Relaxed surfaces of Sc3S3Cu2 (I4/mmm)

Miller indices refer to the conventional cell with roughly a = 3.6 Å, c = 18.3 Å. A slab's termination, or an adsorbate's site, needn't be the most stable one. Unless it was free, the lattice is the bulk crystal's, which may come from another functional.

A (001) slab (4 Cu, 6 S and 6 Sc atoms), relaxed in r2SCAN with the first 8 atoms held:
16
Lattice="3.6148 0 0 0 3.6148 0 0 0 33.3589" pbc="T T F"
S 0 0 12.651
Sc 1.807 1.807 12.651
S 1.807 1.807 15.203
Sc 0 0 15.507
Cu 1.807 0 17.852
Cu 0 1.807 17.852
Sc 1.807 1.807 20.196
S 0 0 20.5
Cu 1.807 0 7.137
Cu 0 1.807 7.137
Sc 0 0 9.252
S 1.807 1.807 10.044
S 1.807 1.807 22.903
Sc 0 0 23.132
Sc 1.807 1.807 25.419
S 0 0 25.828
